Relaxed structures: R-3m B6As(10-11) on Fm-3m MgO(100)

2 cells of B6As(10-11) on 6 of MgO(100), with [1-210] along [011]; the film is strained by +2.3% and −3.5% in the plane and +0.5% along its normal. The learned potential PET-MAD placed the film on the substrate, for up to three pairs of terminations. DFT then relaxed up to 6 Å on each side of the interface, with the rest of the substrate held and the rest of the film rigid, and the same atoms of each slab alone.

The strained slab of R-3m B6As(10-11) alone (16 As and 96 B atoms), relaxed in r2SCAN+rVV10:
112
Lattice="5.9181 0 0 0 8.8772 0 0 0 32" pbc="T T F"
As 2.963 4.773 6.466
As 0.004 7.122 6.477
B 0.004 3.306 7.328
B 0.004 5.094 7.441
B 2.963 6.805 7.398
B 2.963 8.607 7.358
B 1.459 4.074 7.715
B 4.468 4.074 7.715
B 1.511 7.85 7.7
B 4.416 7.849 7.7
B 0.993 2.279 8.382
B 4.934 2.279 8.382
B 2.009 0.746 8.463
B 3.917 0.746 8.463
B 0.922 5.291 8.934
B 5.005 5.291 8.934
B 2.008 6.597 8.859
B 3.918 6.597 8.858
B 1.386 3.695 9.467
B 4.54 3.695 9.468
B 1.584 8.185 9.476
B 4.343 8.185 9.475
B 0.005 2.721 9.857
B 2.964 0.203 10.145
B 2.964 7.336 10.091
B 0.005 4.493 10.259
As 2.962 3.74 10.622
As 0.003 8.216 10.626
As 0.005 1.536 11.491
As 2.964 5.988 11.551
B 2.964 0.685 11.915
B 0.005 5.124 11.915
B 2.965 2.501 12.173
B 0.006 6.939 12.173
B 1.617 1.549 12.634
B 4.313 1.566 12.638
B 1.354 6.005 12.638
B 4.576 5.988 12.634
B 2.033 0.004 13.422
B 3.888 0.007 13.419
B 0.929 4.446 13.419
B 4.992 4.443 13.422
B 2.033 3.062 13.572
B 3.89 3.067 13.573
B 0.931 7.505 13.573
B 4.992 7.5 13.572
B 1.613 1.505 14.358
B 4.308 1.519 14.36
B 4.572 5.943 14.358
B 1.349 5.958 14.36
B 2.959 0.569 14.822
B 0 5.008 14.822
B 2.96 2.387 15.079
B 0.001 6.825 15.079
As 0.001 1.535 15.484
As 2.96 5.974 15.484
As 0.004 3.757 16.381
As 2.963 8.196 16.381
B 2.964 2.907 16.784
B 0.005 7.346 16.784
B 0.006 0.284 17.042
B 2.965 4.723 17.042
B 1.617 3.771 17.503
B 4.313 3.788 17.507
B 1.354 8.226 17.507
B 4.576 8.21 17.503
B 2.033 2.226 18.291
B 3.888 2.229 18.288
B 0.929 6.668 18.288
B 4.992 6.665 18.291
B 0.931 0.85 18.442
B 4.992 0.845 18.441
B 2.033 5.283 18.441
B 3.89 5.289 18.442
B 1.613 3.727 19.227
B 4.308 3.741 19.229
B 1.349 8.18 19.229
B 4.572 8.165 19.227
B 2.959 2.791 19.691
B 0 7.23 19.691
B 0.001 0.17 19.948
B 2.96 4.609 19.948
As 0.001 3.757 20.353
As 2.96 8.195 20.353
As 2.963 1.537 21.225
As 0.004 5.975 21.225
B 0.002 0.707 21.679
B 2.961 5.145 21.679
B 0.002 2.494 21.905
B 2.961 6.932 21.905
B 1.38 1.571 22.373
B 4.545 1.572 22.374
B 1.586 6.01 22.374
B 4.339 6.01 22.373
B 0.943 0.03 23.178
B 4.979 0.032 23.18
B 2.02 4.471 23.18
B 3.902 4.469 23.178
B 0.984 3.09 23.265
B 4.94 3.089 23.265
B 1.981 7.528 23.265
B 3.943 7.529 23.265
B 1.452 1.545 24.134
B 4.472 1.543 24.136
B 1.513 5.981 24.136
B 4.411 5.984 24.134
B 0.004 0.725 24.471
B 0.004 2.388 24.539
B 2.963 5.164 24.471
B 2.963 6.827 24.539
As 2.961 1.41 25.483
As 0.002 5.848 25.483
